Relaxed structures: Fd-3m YNi2(100) on Im-3m W(110)

3 cells of YNi2(100) on 11 of W(110), with [011] along [1-13]; the film is strained by +4.3% and −1.6% in the plane and −1.1% along its normal. The learned potential PET-MAD placed the film on the substrate, for up to three pairs of terminations. DFT then relaxed up to 6 Å on each side of the interface, with the rest of the substrate held and the rest of the film rigid, and the same atoms of each slab alone.

The interface (42 Ni, 66 W and 21 Y atoms), relaxed in r2SCAN+rVV10:
129
Lattice="0.9119 5.1584 0 -14.5901 2.5792 0 0 0 38.4" pbc="T T F"
W -7.294 1.292 6.989
W -4.559 1.292 6.989
W -1.823 1.292 6.989
W -13.677 3.871 6.989
W -10.942 3.871 6.989
W -8.206 3.871 6.989
W -5.47 3.871 6.989
W -2.735 3.871 6.989
W 0.001 3.872 6.989
W -11.854 6.451 6.989
W -9.118 6.451 6.989
W 0.001 0.001 9.14
W -11.853 2.58 9.14
W -9.118 2.58 9.14
W -6.382 2.58 9.14
W -3.646 2.58 9.14
W -0.911 2.58 9.14
W -12.765 5.16 9.14
W -10.029 5.16 9.14
W -7.294 5.16 9.14
W -4.558 5.16 9.14
W -1.822 5.16 9.14
W -7.295 1.29 11.368
W -4.559 1.29 11.368
W -1.824 1.29 11.368
W -13.678 3.869 11.368
W -10.943 3.869 11.368
W -8.207 3.869 11.368
W -5.471 3.869 11.368
W -2.736 3.869 11.368
W 0 3.869 11.368
W -11.854 6.448 11.368
W -9.119 6.448 11.368
W -14.586 2.588 13.6
W -11.851 2.58 13.603
W -9.118 2.571 13.601
W -6.385 2.571 13.603
W -3.648 2.579 13.601
W -0.911 2.588 13.603
W -12.768 5.167 13.601
W -10.035 5.159 13.603
W -7.3 5.15 13.6
W -4.564 5.157 13.608
W -1.82 5.16 13.608
W -4.562 1.274 15.847
W -1.823 1.318 15.827
W -8.216 3.845 15.833
W -5.474 3.841 15.828
W -13.671 3.894 15.833
W -10.943 3.87 15.825
W -2.735 3.885 15.847
W 0.012 3.9 15.852
W -9.122 6.436 15.854
W -6.397 6.418 15.852
W -11.853 6.461 15.854
W -6.404 2.485 18.014
W -11.822 2.596 18.027
W -0.893 2.674 18.013
W -10.065 5.145 18.027
W -4.618 5.064 18.046
W -1.767 5.252 18.046
W -9.111 2.588 18.089
W -3.649 2.579 18.1
W -14.54 2.687 18.055
W -7.348 5.053 18.056
W -12.776 5.153 18.088
Ni -4.759 1.137 19.913
Ni -2.541 4.017 19.91
Ni 0.227 3.948 19.973
Ni -9.11 6.335 19.975
Ni -6.616 6.374 19.975
Ni -11.868 6.569 19.975
Y -1.403 1.628 20.688
Y -5.895 3.538 20.688
Y -10.944 3.874 20.672
Ni -8.681 2.367 21.745
Ni -13.681 2.85 21.73
Ni -8.208 4.901 21.731
Ni -13.208 5.384 21.746
Ni -3.837 1.307 21.997
Ni -3.464 3.887 21.996
Y -0.837 4.382 22.547
Y -5.551 5.947 22.549
Y -10.49 6.454 22.508
Ni -0.04 1.801 23.479
Ni -7.261 3.375 23.48
Ni -9.724 3.739 23.458
Ni -12.166 4.017 23.459
Ni -2.428 2.318 23.581
Ni -4.871 2.867 23.581
Y -3.191 5.173 24.447
Y -8.055 6.059 24.352
Y -12.923 6.863 24.352
Ni -1.446 0.87 25.253
Ni -6.31 1.73 25.253
Ni -11.173 2.59 25.253
Ni -0.99 3.45 25.251
Ni -5.853 4.31 25.251
Ni -10.716 5.17 25.251
Y -3.651 2.593 26.102
Y -8.514 3.453 26.102
Y -13.377 4.313 26.102
Ni 0.454 4.526 27.001
Ni -1.984 4.958 27.002
Ni -4.409 5.386 27.001
Ni -6.847 5.817 27.002
Ni -9.272 6.246 27.001
Ni -11.71 6.677 27.002
Y -1.217 2.163 27.886
Y -6.081 3.023 27.886
Y -10.944 3.882 27.886
Ni -3.885 1.266 28.804
Ni -8.749 2.126 28.804
Ni -13.612 2.986 28.804
Ni -3.417 3.917 28.806
Ni -8.28 4.777 28.806
Ni -13.144 5.637 28.806
Y -0.76 4.74 29.527
Y -5.623 5.6 29.527
Y -10.486 6.46 29.527
Ni -0.03 1.953 30.409
Ni -2.414 2.375 30.405
Ni -4.893 2.813 30.409
Ni -7.277 3.234 30.405
Ni -9.757 3.672 30.409
Ni -12.141 4.094 30.405
Y -3.192 5.17 31.431
Y -8.055 6.03 31.431
Y -12.919 6.89 31.431

The strained slab of Fd-3m YNi2(100) alone (42 Ni and 21 Y atoms), relaxed in r2SCAN+rVV10:
63
Lattice="0.9119 5.1584 0 -14.5901 2.5792 0 0 0 25.6" pbc="T T F"
Ni 0.449 4.529 7.218
Ni -1.98 4.958 7.218
Ni -4.414 5.389 7.218
Ni -6.844 5.818 7.218
Ni -9.277 6.248 7.218
Ni -11.707 6.678 7.218
Y -1.222 2.165 7.555
Y -6.085 3.025 7.555
Y -10.948 3.884 7.555
Ni -3.874 1.348 8.756
Ni -8.737 2.208 8.756
Ni -13.601 3.068 8.756
Ni -3.433 3.841 8.757
Ni -8.296 4.7 8.757
Ni -13.16 5.56 8.757
Y -0.766 4.744 9.541
Y -5.629 5.604 9.541
Y -10.492 6.463 9.541
Ni -0.006 1.95 10.439
Ni -2.438 2.38 10.439
Ni -4.869 2.809 10.439
Ni -7.301 3.24 10.439
Ni -9.732 3.669 10.439
Ni -12.165 4.099 10.439
Y -3.197 5.175 11.369
Y -8.06 6.035 11.369
Y -12.924 6.895 11.369
Ni -1.45 0.874 12.201
Ni -6.314 1.734 12.201
Ni -11.177 2.594 12.201
Ni -0.994 3.454 12.2
Ni -5.857 4.314 12.2
Ni -10.72 5.174 12.2
Y -3.655 2.598 13.05
Y -8.518 3.457 13.05
Y -13.381 4.317 13.05
Ni 0.45 4.53 13.949
Ni -4.413 5.39 13.949
Ni -9.276 6.25 13.949
Ni -1.988 4.962 13.95
Ni -6.851 5.822 13.95
Ni -11.715 6.681 13.95
Y -1.221 2.167 14.834
Y -6.085 3.027 14.834
Y -10.948 3.886 14.834
Ni -3.89 1.27 15.753
Ni -8.753 2.13 15.753
Ni -13.616 2.99 15.753
Ni -3.421 3.921 15.754
Ni -8.284 4.781 15.754
Ni -13.148 5.641 15.754
Y -0.764 4.744 16.475
Y -5.627 5.604 16.475
Y -10.491 6.464 16.475
Ni -0.034 1.957 17.357
Ni -2.418 2.379 17.354
Ni -4.897 2.817 17.357
Ni -7.281 3.239 17.354
Ni -9.761 3.676 17.357
Ni -12.145 4.098 17.354
Y -3.196 5.175 18.379
Y -8.059 6.034 18.379
Y -12.923 6.894 18.379

The interface (42 Ni, 66 W and 21 Y atoms), relaxed in r2SCAN+rVV10:
129
Lattice="0.9119 5.1584 0 -14.5901 2.5792 0 0 0 38.4" pbc="T T F"
W -7.294 1.292 7.163
W -4.559 1.292 7.163
W -1.823 1.292 7.163
W -13.677 3.871 7.163
W -10.942 3.871 7.163
W -8.206 3.871 7.163
W -5.47 3.871 7.163
W -2.735 3.871 7.163
W 0.001 3.872 7.163
W -11.854 6.451 7.163
W -9.118 6.451 7.163
W 0.001 0.001 9.314
W -11.853 2.58 9.314
W -9.118 2.58 9.314
W -6.382 2.58 9.314
W -3.646 2.58 9.314
W -0.911 2.58 9.314
W -12.765 5.16 9.314
W -10.029 5.16 9.314
W -7.294 5.16 9.314
W -4.558 5.16 9.314
W -1.822 5.16 9.314
W -7.295 1.29 11.542
W -4.559 1.29 11.542
W -1.824 1.29 11.542
W -13.678 3.869 11.542
W -10.943 3.869 11.542
W -8.207 3.869 11.542
W -5.471 3.869 11.542
W -2.736 3.869 11.542
W 0 3.869 11.542
W -11.854 6.448 11.542
W -9.119 6.448 11.542
W -11.856 2.579 13.764
W -9.108 2.58 13.761
W -6.375 2.576 13.779
W -3.65 2.58 13.792
W -0.925 2.58 13.787
W -12.78 5.16 13.77
W -10.028 5.161 13.766
W -7.283 5.157 13.779
W -4.551 5.154 13.788
W -1.827 5.157 13.79
W 0.901 5.156 13.777
W -7.287 1.302 16.011
W -4.558 1.29 16.037
W -1.833 1.281 16.035
W -13.697 3.868 15.994
W -10.934 3.865 15.957
W -8.179 3.874 16.001
W -5.464 3.876 16.047
W -0.022 3.877 16.042
W -11.868 6.458 15.996
W -9.109 6.451 15.99
W -2.732 3.856 16.066
W -12.768 5.135 18.123
W -10.036 5.163 18.104
W -0.011 0.015 18.248
W -11.826 2.62 18.198
W -9.082 2.608 18.191
W -4.582 5.164 18.21
W -3.644 2.547 18.272
W -0.943 2.521 18.305
W -6.394 2.593 18.296
W -1.838 5.14 18.32
W -7.302 5.196 18.263
Ni -9.287 6.401 20.04
Ni -11.938 6.461 20.013
Ni 0.016 3.853 20.209
Ni -5.236 3.903 20.291
Ni -2.667 3.745 20.355
Ni -7.693 3.978 20.383
Y -4.761 1.245 20.74
Y -10.264 3.974 20.768
Y -13.465 4.143 20.766
Y -6.891 6.509 21.117
Y -1.83 0.804 21.294
Y -10.884 6.863 22.358
Ni -13.475 6.453 22.696
Ni -3.659 4.683 22.768
Ni -8.688 5.335 22.832
Ni -3.999 2.146 22.984
Ni -9.134 2.806 22.979
Y -6.312 3.809 23.144
Ni -13.981 3.698 23.17
Y -1.42 3.257 23.253
Y -11.348 4.384 23.991
Ni -4.724 6.117 24.489
Ni -7.095 6.438 24.532
Ni 0.061 5.223 24.613
Ni -2.273 5.69 24.568
Ni -9.551 6.836 24.688
Ni -12.099 7.283 24.714
Y -3.958 3.302 25.407
Y -8.627 4.088 25.427
Y -13.874 5.061 25.495
Ni -1.762 1.541 26.34
Ni -6.625 2.401 26.34
Ni -11.489 3.261 26.34
Ni -1.307 4.12 26.342
Ni -6.17 4.98 26.342
Ni -11.034 5.839 26.342
Y -3.509 5.842 27.19
Y -8.373 6.701 27.19
Y -13.236 7.561 27.19
Ni -0.337 2.62 28.095
Ni -2.733 3.044 28.096
Ni -5.2 3.48 28.095
Ni -7.596 3.904 28.096
Ni -10.064 4.34 28.095
Ni -12.46 4.763 28.096
Y -1.077 5.411 28.987
Y -5.94 6.27 28.987
Y -10.804 7.13 28.987
Ni -4.186 2.006 29.771
Ni -9.05 2.866 29.771
Ni -13.913 3.726 29.771
Ni -3.743 4.514 29.77
Ni -8.607 5.374 29.77
Ni -13.47 6.234 29.77
Y -1.529 2.829 30.966
Y -6.392 3.688 30.966
Y -11.256 4.548 30.966
Ni 0.119 5.197 31.321
Ni -2.273 5.619 31.321
Ni -4.744 6.056 31.321
Ni -7.136 6.479 31.321
Ni -9.607 6.916 31.321
Ni -11.999 7.339 31.321

The strained slab of Fd-3m YNi2(100) alone (42 Ni and 21 Y atoms), relaxed in r2SCAN+rVV10:
63
Lattice="0.9119 5.1584 0 -14.5901 2.5792 0 0 0 25.6" pbc="T T F"
Ni -10.266 6.834 6.941
Y -13.044 7.49 7.432
Y -10.133 4.167 7.484
Y -4.978 1.541 7.875
Y -7.461 6.29 8.093
Ni -7.51 3.638 8.444
Ni -5.145 4.137 8.42
Ni -0.385 2.655 8.509
Ni -12.549 4.768 8.539
Ni -2.776 3.146 8.56
Y -1.158 5.481 9.193
Y -10.686 7.011 9.419
Ni -13.941 3.621 10.097
Ni -13.46 6.34 10.11
Ni -9.06 2.785 10.194
Ni -3.681 4.788 10.157
Ni -8.643 5.276 10.236
Ni -4.133 2.084 10.297
Y -6.338 3.723 10.768
Y -1.521 2.898 10.997
Y -11.293 4.474 11.055
Ni 0.128 5.228 11.883
Ni -2.269 5.682 11.928
Ni -4.705 6.119 11.93
Ni -7.142 6.478 11.907
Ni -9.57 6.886 11.939
Ni -12.04 7.346 11.921
Y -4.002 3.328 12.827
Y -8.746 4.115 12.808
Y -13.704 5.009 12.816
Ni -1.751 1.566 13.646
Ni -6.614 2.425 13.646
Ni -11.478 3.285 13.646
Ni -1.296 4.144 13.648
Ni -6.159 5.004 13.648
Ni -11.023 5.863 13.648
Y -3.498 5.866 14.496
Y -8.362 6.726 14.496
Y -13.225 7.585 14.496
Ni -0.326 2.645 15.401
Ni -2.722 3.068 15.402
Ni -5.189 3.504 15.401
Ni -7.585 3.928 15.402
Ni -10.053 4.364 15.401
Ni -12.449 4.788 15.402
Y -1.066 5.435 16.293
Y -5.929 6.295 16.293
Y -10.793 7.154 16.293
Ni -4.176 2.03 17.077
Ni -9.039 2.89 17.077
Ni -13.902 3.75 17.077
Ni -3.732 4.538 17.076
Ni -8.596 5.398 17.076
Ni -13.459 6.258 17.076
Y -1.518 2.853 18.272
Y -6.381 3.712 18.272
Y -11.245 4.572 18.272
Ni 0.13 5.221 18.627
Ni -2.262 5.644 18.627
Ni -4.733 6.081 18.627
Ni -7.125 6.503 18.627
Ni -9.597 6.94 18.627
Ni -11.989 7.363 18.627
